Relaxed structures from a DFT study of the reaction N2H4 → NHNH2* + H* (dissociative adsorption) on bare Ru(0001)

They can include metastable forms and reference structures, such as a clean host or a free molecule. Learned potentials proposed many of the starting structures, and made any amorphous part.

A slab (H4N2Ru64), relaxed in r2SCAN+rVV10 with the first 32 atoms held:
70
Lattice="10.788 0 0 -5.394 9.3427 0 0 0 22.5" pbc="T T F"
Ru 0 1.557 6
Ru 2.697 1.557 6
Ru 5.394 1.557 6
Ru 8.091 1.557 6
Ru -1.348 3.893 6
Ru 1.349 3.893 6
Ru 4.046 3.893 6
Ru 6.743 3.893 6
Ru -2.697 6.229 6
Ru 0 6.229 6
Ru 2.697 6.229 6
Ru 5.394 6.229 6
Ru -4.045 8.564 6
Ru -1.348 8.564 6
Ru 1.349 8.564 6
Ru 4.046 8.564 6
Ru 1.349 0.779 8.126
Ru 4.045 0.779 8.126
Ru 6.743 0.779 8.126
Ru 9.44 0.779 8.126
Ru 0 3.114 8.126
Ru 2.697 3.114 8.126
Ru 5.394 3.114 8.126
Ru 8.091 3.114 8.126
Ru -1.348 5.45 8.126
Ru 1.349 5.45 8.126
Ru 4.046 5.45 8.126
Ru 6.743 5.45 8.126
Ru -2.697 7.786 8.126
Ru 0 7.786 8.126
Ru 2.697 7.786 8.126
Ru 5.394 7.786 8.126
Ru 5.39 1.56 10.249
Ru 4.044 3.893 10.25
Ru -2.696 6.229 10.248
Ru -4.045 8.568 10.247
Ru -1.354 8.562 10.238
Ru 1.349 8.562 10.247
Ru 0.001 1.557 10.252
Ru 2.692 1.565 10.259
Ru 8.093 1.561 10.253
Ru -1.351 3.897 10.251
Ru 1.348 3.895 10.262
Ru 6.738 3.892 10.255
Ru 0.004 6.225 10.258
Ru 2.695 6.23 10.25
Ru 5.389 6.227 10.254
Ru 4.039 8.564 10.255
Ru 1.332 0.779 12.3
Ru 4.047 0.766 12.345
Ru 6.792 0.811 12.278
Ru 9.438 0.777 12.305
Ru -0.002 3.118 12.305
Ru 2.687 3.135 12.305
Ru 5.401 3.128 12.304
Ru 8.084 3.118 12.305
Ru -1.357 5.439 12.299
Ru 1.358 5.436 12.305
Ru 4.04 5.45 12.311
Ru 6.743 5.453 12.304
Ru -2.75 7.763 12.28
Ru -0.01 7.802 12.346
Ru 2.708 7.791 12.304
Ru 5.391 7.788 12.304
N 4.419 0.284 14.45
N -0.375 8.286 14.45
H 5.115 0.945 14.792
H -1.074 7.624 14.787
H 3.604 0.305 15.061
H 0.437 8.263 15.065

A slab (H4N2Ru64), relaxed in r2SCAN+rVV10 with the first 32 atoms held:
70
Lattice="10.788 0 0 -5.394 9.3427 0 0 0 22.5" pbc="T T F"
Ru 0 1.557 6
Ru 2.697 1.557 6
Ru 5.394 1.557 6
Ru 8.091 1.557 6
Ru -1.348 3.893 6
Ru 1.349 3.893 6
Ru 4.046 3.893 6
Ru 6.743 3.893 6
Ru -2.697 6.229 6
Ru 0 6.229 6
Ru 2.697 6.229 6
Ru 5.394 6.229 6
Ru -4.045 8.564 6
Ru -1.348 8.564 6
Ru 1.349 8.564 6
Ru 4.046 8.564 6
Ru 1.349 0.779 8.126
Ru 4.045 0.779 8.126
Ru 6.743 0.779 8.126
Ru 9.44 0.779 8.126
Ru 0 3.114 8.126
Ru 2.697 3.114 8.126
Ru 5.394 3.114 8.126
Ru 8.091 3.114 8.126
Ru -1.348 5.45 8.126
Ru 1.349 5.45 8.126
Ru 4.046 5.45 8.126
Ru 6.743 5.45 8.126
Ru -2.697 7.786 8.126
Ru 0 7.786 8.126
Ru 2.697 7.786 8.126
Ru 5.394 7.786 8.126
Ru -1.349 3.894 10.246
Ru 4.042 3.894 10.246
Ru 2.696 6.227 10.249
Ru -4.049 8.565 10.249
Ru 1.345 8.565 10.246
Ru -0.002 1.558 10.257
Ru 2.695 1.559 10.254
Ru 5.394 1.558 10.254
Ru 8.088 1.559 10.253
Ru 1.346 3.894 10.253
Ru 6.741 3.893 10.254
Ru -2.697 6.23 10.255
Ru -0.002 6.23 10.253
Ru 5.391 6.23 10.254
Ru -1.35 8.566 10.255
Ru 4.043 8.566 10.26
Ru 1.344 0.784 12.303
Ru 4.047 0.784 12.305
Ru 6.738 0.772 12.306
Ru 9.437 0.788 12.306
Ru -0.014 3.098 12.298
Ru 2.706 3.096 12.296
Ru 5.382 3.12 12.305
Ru 8.096 3.121 12.307
Ru 4.073 5.446 12.294
Ru 6.738 5.45 12.305
Ru -1.376 5.454 12.296
Ru -2.695 7.784 12.303
Ru -0.024 7.811 12.294
Ru 2.707 7.802 12.299
Ru 5.388 7.785 12.305
Ru 1.347 5.459 12.365
N 1.372 5.505 14.538
H 1.827 4.658 14.871
H 0.412 5.451 14.874
H 2.949 6.66 14.897
H 1.537 7.452 14.91
N 1.992 6.604 15.259

A slab (H4N2Ru64), relaxed in r2SCAN+rVV10 with the first 32 atoms held:
70
Lattice="10.788 0 0 -5.394 9.3427 0 0 0 22.5" pbc="T T F"
Ru 0 1.557 6
Ru 2.697 1.557 6
Ru 5.394 1.557 6
Ru 8.091 1.557 6
Ru -1.348 3.893 6
Ru 1.349 3.893 6
Ru 4.046 3.893 6
Ru 6.743 3.893 6
Ru -2.697 6.229 6
Ru 0 6.229 6
Ru 2.697 6.229 6
Ru 5.394 6.229 6
Ru -4.045 8.564 6
Ru -1.348 8.564 6
Ru 1.349 8.564 6
Ru 4.046 8.564 6
Ru 1.349 0.779 8.126
Ru 4.045 0.779 8.126
Ru 6.743 0.779 8.126
Ru 9.44 0.779 8.126
Ru 0 3.114 8.126
Ru 2.697 3.114 8.126
Ru 5.394 3.114 8.126
Ru 8.091 3.114 8.126
Ru -1.348 5.45 8.126
Ru 1.349 5.45 8.126
Ru 4.046 5.45 8.126
Ru 6.743 5.45 8.126
Ru -2.697 7.786 8.126
Ru 0 7.786 8.126
Ru 2.697 7.786 8.126
Ru 5.394 7.786 8.126
Ru 2.691 1.558 10.247
Ru 8.089 1.559 10.25
Ru -1.353 3.892 10.247
Ru 1.351 3.891 10.238
Ru 4.042 3.897 10.247
Ru 0 6.232 10.25
Ru 1.347 8.564 10.25
Ru -0.008 1.554 10.258
Ru 5.394 1.556 10.254
Ru 6.745 3.893 10.255
Ru -2.703 6.232 10.253
Ru 2.697 6.236 10.258
Ru 5.389 6.228 10.252
Ru -4.047 8.569 10.251
Ru -1.347 8.563 10.255
Ru 4.041 8.567 10.262
Ru 1.352 0.767 12.299
Ru 4.037 0.782 12.305
Ru 6.742 0.778 12.31
Ru 9.423 0.765 12.306
Ru 0.001 3.13 12.346
Ru 2.745 3.093 12.279
Ru 5.39 3.118 12.305
Ru 8.074 3.121 12.304
Ru 1.341 5.438 12.347
Ru 4.056 5.45 12.3
Ru 6.736 5.447 12.305
Ru -1.405 5.482 12.278
Ru -2.696 7.791 12.305
Ru -0.015 7.801 12.304
Ru 2.701 7.806 12.305
Ru 5.39 7.791 12.305
N 0.389 3.606 14.452
N 0.948 4.963 14.452
H 1.124 2.963 14.745
H 0.217 5.605 14.757
H -0.395 3.543 15.1
H 1.739 5.022 15.092

A slab (H4N2Ru64), relaxed in r2SCAN+rVV10 with the first 32 atoms held:
70
Lattice="10.788 0 0 -5.394 9.3427 0 0 0 22.5" pbc="T T F"
Ru 0 1.557 6
Ru 2.697 1.557 6
Ru 5.394 1.557 6
Ru 8.091 1.557 6
Ru -1.348 3.893 6
Ru 1.348 3.893 6
Ru 4.045 3.893 6
Ru 6.743 3.893 6
Ru -2.697 6.228 6
Ru 0 6.228 6
Ru 2.697 6.228 6
Ru 5.394 6.228 6
Ru -4.045 8.564 6
Ru -1.348 8.564 6
Ru 1.348 8.564 6
Ru 4.045 8.564 6
Ru 1.348 0.779 8.126
Ru 4.045 0.779 8.126
Ru 6.743 0.779 8.126
Ru 9.44 0.779 8.126
Ru 0 3.114 8.126
Ru 2.697 3.114 8.126
Ru 5.394 3.114 8.126
Ru 8.091 3.114 8.126
Ru -1.348 5.45 8.126
Ru 1.348 5.45 8.126
Ru 4.045 5.45 8.126
Ru 6.743 5.45 8.126
Ru -2.697 7.786 8.126
Ru 0 7.786 8.126
Ru 2.697 7.786 8.126
Ru 5.394 7.786 8.126
Ru 0.001 1.558 10.248
Ru -1.348 3.897 10.247
Ru 1.343 3.891 10.238
Ru 4.046 3.891 10.247
Ru 2.692 6.232 10.249
Ru 1.347 8.564 10.25
Ru 2.701 1.554 10.259
Ru 5.392 1.559 10.25
Ru 8.086 1.556 10.254
Ru 6.736 3.893 10.255
Ru -2.696 6.228 10.252
Ru -0.005 6.236 10.259
Ru 5.396 6.233 10.253
Ru -4.048 8.568 10.251
Ru -1.349 8.567 10.262
Ru 4.041 8.563 10.255
Ru 1.34 0.768 12.299
Ru 4.055 0.765 12.305
Ru 6.737 0.779 12.311
Ru 9.44 0.782 12.305
Ru -0.053 3.092 12.28
Ru 2.687 3.13 12.346
Ru 5.405 3.119 12.304
Ru 8.088 3.116 12.304
Ru 1.35 5.438 12.346
Ru 6.741 5.448 12.305
Ru -1.365 5.451 12.3
Ru 4.095 5.483 12.278
Ru -2.7 7.79 12.305
Ru -0.01 7.806 12.304
Ru 2.704 7.8 12.304
Ru 5.387 7.789 12.305
N 2.311 3.61 14.451
N 1.735 4.96 14.452
H 1.593 2.958 14.766
H 2.451 5.612 14.771
H 3.11 3.564 15.082
H 0.933 5.004 15.079

A slab (H4N2Ru64), relaxed in r2SCAN+rVV10 with the first 32 atoms held:
70
Lattice="10.788 0 0 -5.394 9.3427 0 0 0 22.5" pbc="T T F"
Ru 0 1.557 6
Ru 2.697 1.557 6
Ru 5.394 1.557 6
Ru 8.091 1.557 6
Ru -1.348 3.893 6
Ru 1.349 3.893 6
Ru 4.046 3.893 6
Ru 6.743 3.893 6
Ru -2.697 6.229 6
Ru 0 6.229 6
Ru 2.697 6.229 6
Ru 5.394 6.229 6
Ru -4.045 8.564 6
Ru -1.348 8.564 6
Ru 1.349 8.564 6
Ru 4.046 8.564 6
Ru 1.349 0.779 8.126
Ru 4.045 0.779 8.126
Ru 6.743 0.779 8.126
Ru 9.44 0.779 8.126
Ru 0 3.114 8.126
Ru 2.697 3.114 8.126
Ru 5.394 3.114 8.126
Ru 8.091 3.114 8.126
Ru -1.348 5.45 8.126
Ru 1.349 5.45 8.126
Ru 4.046 5.45 8.126
Ru 6.743 5.45 8.126
Ru -2.697 7.786 8.126
Ru 0 7.786 8.126
Ru 2.697 7.786 8.126
Ru 5.394 7.786 8.126
Ru -0.008 1.557 10.243
Ru 5.386 1.564 10.248
Ru 4.043 3.894 10.25
Ru -2.712 6.232 10.245
Ru 2.698 6.232 10.243
Ru -1.357 8.568 10.228
Ru 1.354 8.565 10.247
Ru 2.699 1.562 10.251
Ru 8.09 1.56 10.25
Ru -1.351 3.894 10.256
Ru 1.345 3.897 10.262
Ru 6.738 3.896 10.259
Ru 0.002 6.224 10.255
Ru 5.392 6.228 10.256
Ru -4.05 8.559 10.255
Ru 4.041 8.566 10.259
Ru 1.305 0.807 12.28
Ru 6.768 0.8 12.286
Ru 9.422 0.781 12.301
Ru -0.008 3.106 12.323
Ru 2.7 3.12 12.302
Ru 5.386 3.11 12.301
Ru 8.07 3.111 12.304
Ru -1.372 5.421 12.307
Ru 1.372 5.441 12.319
Ru 4.039 5.45 12.307
Ru 6.741 5.453 12.305
Ru 0.021 7.785 12.318
Ru 2.712 7.786 12.298
Ru 5.378 7.784 12.305
Ru 4.015 0.768 12.356
Ru -2.699 7.816 12.352
H -0.011 4.673 13.391
N -1.828 8.842 13.982
N -0.617 8.146 14.356
H -2.354 9.142 14.8
H -0.827 7.295 14.877
H 0.004 8.752 14.89

A slab (H4N2Ru64), relaxed in r2SCAN+rVV10 with the first 32 atoms held:
70
Lattice="10.788 0 0 -5.394 9.3427 0 0 0 22.5" pbc="T T F"
Ru 0 1.557 6
Ru 2.697 1.557 6
Ru 5.394 1.557 6
Ru 8.091 1.557 6
Ru -1.348 3.893 6
Ru 1.349 3.893 6
Ru 4.046 3.893 6
Ru 6.743 3.893 6
Ru -2.697 6.229 6
Ru 0 6.229 6
Ru 2.697 6.229 6
Ru 5.394 6.229 6
Ru -4.045 8.564 6
Ru -1.348 8.564 6
Ru 1.349 8.564 6
Ru 4.046 8.564 6
Ru 1.349 0.779 8.126
Ru 4.045 0.779 8.126
Ru 6.743 0.779 8.126
Ru 9.44 0.779 8.126
Ru 0 3.114 8.126
Ru 2.697 3.114 8.126
Ru 5.394 3.114 8.126
Ru 8.091 3.114 8.126
Ru -1.348 5.45 8.126
Ru 1.349 5.45 8.126
Ru 4.046 5.45 8.126
Ru 6.743 5.45 8.126
Ru -2.697 7.786 8.126
Ru 0 7.786 8.126
Ru 2.697 7.786 8.126
Ru 5.394 7.786 8.126
Ru 0.001 1.556 10.246
Ru 5.393 1.553 10.248
Ru 4.043 3.895 10.248
Ru -2.698 6.229 10.239
Ru 2.694 6.234 10.243
Ru -4.055 8.575 10.249
Ru -1.355 8.571 10.241
Ru 1.365 8.575 10.247
Ru 2.695 1.553 10.252
Ru 8.085 1.563 10.256
Ru -1.345 3.886 10.253
Ru 1.341 3.9 10.259
Ru 6.747 3.896 10.252
Ru 0.003 6.223 10.25
Ru 5.395 6.234 10.256
Ru 4.045 8.562 10.257
Ru 1.349 0.793 12.298
Ru 4.035 0.815 12.291
Ru 6.753 0.801 12.297
Ru 9.432 0.78 12.3
Ru 0.007 3.091 12.319
Ru 2.706 3.111 12.304
Ru 5.388 3.108 12.298
Ru 8.072 3.105 12.302
Ru 1.393 5.433 12.317
Ru 4.033 5.449 12.301
Ru 6.699 5.421 12.295
Ru -2.686 7.752 12.346
Ru 0.013 7.813 12.316
Ru 2.72 7.79 12.299
Ru 5.383 7.786 12.301
Ru -1.401 5.494 12.396
H -0.008 4.671 13.362
N -1.824 6.803 14.008
N -0.597 7.47 14.377
H -2.35 6.503 14.825
H 0.022 6.846 14.893
H -0.785 8.316 14.912

A slab (H4N2Ru64), relaxed in r2SCAN+rVV10 with the first 32 atoms held:
70
Lattice="10.788 0 0 -5.394 9.3427 0 0 0 22.5" pbc="T T F"
Ru 0 1.557 6
Ru 2.697 1.557 6
Ru 5.394 1.557 6
Ru 8.091 1.557 6
Ru -1.348 3.893 6
Ru 1.348 3.893 6
Ru 4.045 3.893 6
Ru 6.743 3.893 6
Ru -2.697 6.228 6
Ru 0 6.228 6
Ru 2.697 6.228 6
Ru 5.394 6.228 6
Ru -4.045 8.564 6
Ru -1.348 8.564 6
Ru 1.348 8.564 6
Ru 4.045 8.564 6
Ru 1.348 0.779 8.126
Ru 4.045 0.779 8.126
Ru 6.743 0.779 8.126
Ru 9.44 0.779 8.126
Ru 0 3.114 8.126
Ru 2.697 3.114 8.126
Ru 5.394 3.114 8.126
Ru 8.091 3.114 8.126
Ru -1.348 5.45 8.126
Ru 1.348 5.45 8.126
Ru 4.045 5.45 8.126
Ru 6.743 5.45 8.126
Ru -2.697 7.786 8.126
Ru 0 7.786 8.126
Ru 2.697 7.786 8.126
Ru 5.394 7.786 8.126
Ru 2.688 1.561 10.249
Ru 1.344 3.894 10.249
Ru 6.74 3.894 10.25
Ru 2.697 6.227 10.25
Ru 5.391 6.229 10.245
Ru -4.051 8.566 10.249
Ru 1.344 8.569 10.226
Ru 0 1.562 10.254
Ru 5.398 1.563 10.251
Ru 8.085 1.565 10.251
Ru -1.353 3.892 10.252
Ru 4.043 3.896 10.254
Ru -2.698 6.23 10.255
Ru -0.011 6.231 10.255
Ru -1.352 8.559 10.259
Ru 4.05 8.565 10.254
Ru 1.338 0.781 12.301
Ru 3.998 0.819 12.283
Ru 9.464 0.803 12.289
Ru -0.005 3.123 12.303
Ru 2.687 3.127 12.299
Ru 5.387 3.126 12.3
Ru 8.081 3.113 12.301
Ru -1.355 5.434 12.321
Ru 1.352 5.411 12.29
Ru 4.053 5.435 12.296
Ru 6.725 5.449 12.307
Ru -2.732 7.794 12.321
Ru 2.722 7.772 12.326
Ru 5.413 7.78 12.296
Ru 6.719 0.771 12.355
Ru 0.007 7.826 12.393
H -1.332 7.015 13.385
N 0.903 8.875 13.994
N 2.105 8.166 14.366
H 0.373 9.165 14.814
H 1.887 7.328 14.904
H 2.744 8.768 14.885
